Relaxed surfaces of LiPt7 (Fm-3m)

Miller indices refer to the conventional cell with roughly a = 7.7 Å. A slab's termination, or an adsorbate's site, needn't be the most stable one. Unless it was free, the lattice is the bulk crystal's, which may come from another functional.

A (111) slab with Pt4 beyond the crystal's formula (Li2Pt18), relaxed in r2SCAN:
20
Lattice="5.5113 0 0 -2.7556 4.7729 0 0 0 23.2199" pbc="T T F"
Pt 0 3.182 7.117
Pt 1.361 0.786 7.156
Pt 4.15 0.786 7.156
Pt 2.756 3.201 7.156
Li 0 0 9.341
Pt -1.376 2.387 9.395
Pt 1.376 2.387 9.395
Pt 0 4.771 9.395
Pt 0 1.591 11.61
Pt 2.756 1.591 11.61
Pt -1.378 3.977 11.61
Pt 1.378 3.977 11.61
Pt 1.376 0.794 13.825
Pt 4.135 0.794 13.825
Pt 2.756 3.184 13.825
Li 0 3.182 13.879
Pt 0 0 16.103
Pt -1.361 2.396 16.064
Pt 1.361 2.396 16.064
Pt 0 4.754 16.064

A (111) slab with LiPt beyond the crystal's formula (Li6Pt36), relaxed in r2SCAN:
42
Lattice="5.5113 0 0 0 9.5458 0 0 0 27.7198" pbc="T T F"
Li 0 0.028 7.418
Pt 2.756 1.59 9.334
Pt 0 1.646 9.387
Pt 1.362 3.976 9.388
Pt 4.15 3.976 9.388
Pt 0 6.37 9.352
Pt 2.756 6.38 9.384
Pt 1.413 8.728 9.375
Pt 4.098 8.728 9.375
Pt 1.379 0.794 11.634
Pt 4.132 0.794 11.634
Li 0 3.2 11.601
Pt 2.756 3.173 11.628
Pt 1.376 5.574 11.639
Pt 4.135 5.574 11.639
Li 2.756 7.942 11.617
Pt 0 7.963 11.64
Pt 0 0 13.86
Pt 2.756 0 13.86
Pt 1.379 2.39 13.855
Pt 4.132 2.39 13.855
Pt 0 4.773 13.86
Pt 2.756 4.773 13.86
Pt 1.379 7.156 13.865
Pt 4.132 7.156 13.865
Pt 0 1.583 16.08
Li 2.756 1.604 16.103
Pt 1.376 3.972 16.081
Pt 4.135 3.972 16.081
Li 0 6.346 16.119
Pt 2.756 6.373 16.092
Pt 1.379 8.752 16.086
Pt 4.132 8.752 16.086
Pt 1.413 0.817 18.345
Pt 4.098 0.817 18.345
Pt 2.756 3.166 18.336
Pt 1.362 5.569 18.332
Pt 4.15 5.569 18.332
Pt 0 7.9 18.332
Pt 0 3.176 18.368
Pt 2.756 7.956 18.385
Li 0 9.518 20.302

A (111) slab with Pt22 beyond the crystal's formula (Li2Pt36), relaxed in r2SCAN:
38
Lattice="5.5113 0 0 0 9.5458 0 0 0 23.2199" pbc="T T F"
Pt 0 3.178 7.141
Pt 2.756 7.957 7.145
Pt 1.362 0.788 7.172
Pt 4.149 0.788 7.172
Pt 2.756 3.215 7.209
Pt 1.405 5.55 7.218
Pt 4.107 5.55 7.218
Pt 0 7.966 7.18
Pt 2.756 0.001 9.414
Pt 1.385 2.41 9.413
Pt 4.127 2.41 9.413
Pt 0 4.766 9.415
Pt 1.39 7.137 9.417
Pt 4.121 7.137 9.417
Li 0 9.537 9.366
Pt 0 1.591 11.61
Pt 2.756 1.591 11.61
Pt 1.386 3.992 11.595
Pt 4.126 3.992 11.595
Pt 0 6.364 11.61
Pt 2.756 6.364 11.61
Pt 1.386 8.736 11.625
Pt 4.126 8.736 11.625
Pt 1.385 0.772 13.807
Pt 4.127 0.772 13.807
Pt 2.756 3.181 13.806
Pt 1.39 5.59 13.803
Pt 4.121 5.59 13.803
Pt 0 7.962 13.805
Li 0 3.19 13.854
Pt 1.362 2.394 16.048
Pt 4.149 2.394 16.048
Pt 0 4.762 16.039
Pt 1.405 7.178 16.002
Pt 4.107 7.178 16.002
Pt 2.756 9.513 16.011
Pt 0 0.003 16.079
Pt 2.756 4.771 16.074

A (111) slab with Li2Pt4 beyond the crystal's formula (Li4Pt18), relaxed in r2SCAN:
22
Lattice="5.5113 0 0 -2.7556 4.7729 0 0 0 27.7198" pbc="T T F"
Li 0 0 7.459
Pt 2.756 1.591 9.315
Pt 0 1.636 9.378
Pt -1.339 3.955 9.378
Pt 1.339 3.955 9.378
Pt 1.38 0.797 11.627
Pt 4.131 0.797 11.627
Li 0 3.182 11.637
Pt 2.756 3.179 11.627
Pt 0 0 13.86
Pt 2.756 0 13.86
Pt -1.378 2.386 13.86
Pt 1.378 2.386 13.86
Pt 0 1.594 16.093
Li 2.756 1.591 16.082
Pt -1.376 3.976 16.093
Pt 1.376 3.976 16.093
Pt 1.417 0.818 18.341
Pt 4.095 0.818 18.341
Pt 2.756 3.137 18.341
Pt 0 3.182 18.405
Li 0 0 20.261

A (111) slab with Pt12 beyond the crystal's formula (LiPt19), relaxed in r2SCAN:
20
Lattice="5.5113 0 0 -2.7556 4.7729 0 0 0 23.2199" pbc="T T F"
Pt 2.756 1.591 6.952
Pt 0 1.587 7.079
Pt -1.382 3.98 7.079
Pt 1.382 3.98 7.079
Pt 1.377 0.795 9.391
Pt 4.134 0.795 9.391
Pt 0 3.182 9.385
Pt 2.756 3.183 9.391
Li 0 0 11.61
Pt 2.756 0 11.61
Pt -1.378 2.386 11.61
Pt 1.378 2.386 11.61
Pt 0 1.59 13.829
Pt 2.756 1.591 13.835
Pt -1.379 3.978 13.829
Pt 1.379 3.978 13.829
Pt 1.374 0.793 16.141
Pt 4.137 0.793 16.141
Pt 2.756 3.186 16.141
Pt 0 3.182 16.268
